Relaxed structures from a DFT study of the aqueous cleavage of the B-O bond of B(OH)2-OPO(OH)2 (a cluster model of borophosphosilicate glass) by HF; 3 further explicit waters

They can include metastable forms and fragments. Learned potentials proposed many of the starting structures.

The reactants' complex (1 B, 1 F, 11 H, 9 O and 1 P atoms, singlet), relaxed in B3LYP-D4 in a continuum of water:
23
pbc="F F F"
O 0.757 -1.652 -0.159
P -0.234 -0.991 -1.162
O 0.362 -0.575 -2.467
O -1.371 -2.02 -1.396
O -0.815 0.286 -0.448
B -1.111 0.716 0.852
O -2.098 0.056 1.528
O -0.46 1.776 1.373
F 1.282 1.643 -2.801
O 1.703 2.316 -0.164
O -2.805 -2.488 0.658
O 2.601 -0.127 0.711
H 0.898 0.717 -2.674
H -1.942 -2.272 -0.573
H -2.266 0.399 2.42
H 0.293 2.082 0.804
H 2.351 0.792 0.44
H 2.237 3.118 -0.058
H 1.573 2.199 -1.13
H -2.435 -3.177 1.233
H -2.644 -1.639 1.129
H 2.607 -0.115 1.681
H 1.516 -1.045 0.203

The products' complex (1 B, 1 F, 11 H, 9 O and 1 P atoms, singlet), relaxed in B3LYP-D4 in a continuum of water:
23
pbc="F F F"
O 1.669 -1.966 -2.528
P 0.602 -1.191 -1.652
O 1.289 0.073 -1.017
O -0.52 -0.777 -2.531
O 0.258 -2.179 -0.496
B -1.77 1.972 -0.763
O -0.499 2.091 -0.289
O -2.242 1.081 -1.657
F -2.661 2.866 -0.263
O 2.317 -0.015 1.296
O -0.055 0.947 2.254
O -1.258 -1.342 1.367
H -0.27 1.574 1.531
H -2.131 -1.101 1.017
H 0.14 1.433 -0.645
H -1.587 0.411 -1.992
H -0.256 1.406 3.084
H 1.76 -0.034 -0.098
H 2.489 -0.913 1.621
H -0.889 -0.508 1.75
H 2.442 -2.314 -2.048
H 1.538 0.31 1.811
H -0.366 -1.825 0.251

An intermediate (1 B, 1 F, 11 H, 9 O and 1 P atoms, singlet), relaxed in B3LYP-D4 in a continuum of water:
23
pbc="F F F"
O 0.849 1.083 -2.285
P -0.057 0.268 -1.436
O 0.603 -1.13 -1.123
O -1.429 0.028 -2.155
O -0.428 0.925 -0.07
B 0.172 1.058 1.26
O 1.718 1.007 1.179
O -0.29 0.007 2.106
F -0.099 2.349 1.74
O -2.967 -1.554 -0.79
O 2.678 2.326 -0.727
O -0.811 -2.27 0.778
H 0.115 -1.681 -0.433
H -2.074 -0.588 -1.657
H 2.511 3.279 -0.657
H 0.036 0.074 3.015
H 2.164 1.605 0.434
H -3.311 -2.292 -1.317
H -2.305 -1.952 -0.178
H 2.077 0.106 1.1
H 2.056 1.989 -1.425
H -0.568 -3.1 1.216
H -0.641 -1.537 1.424

An intermediate (1 B, 1 F, 11 H, 9 O and 1 P atoms, singlet), relaxed in B3LYP-D4 in a continuum of water:
23
pbc="F F F"
O 1.081 1.098 -2.109
P 0.054 0.288 -1.385
O 0.627 -1.153 -1.098
O -1.235 0.151 -2.265
O -0.42 0.892 -0.039
B 0.161 1.01 1.338
O 1.64 0.964 1.335
O -0.428 -0.042 2.133
F -0.192 2.305 1.799
O -2.94 -1.403 -1.066
O 2.732 2.177 -0.514
O -0.956 -2.233 0.688
H 0.075 -1.691 -0.445
H -1.95 -0.451 -1.857
H 2.109 1.824 -1.262
H -0.06 -0.076 3.028
H 2.314 1.704 0.366
H -3.274 -2.128 -1.617
H -2.351 -1.829 -0.399
H 1.979 0.055 1.326
H 2.603 3.139 -0.442
H -0.782 -3.082 1.123
H -0.789 -1.518 1.362
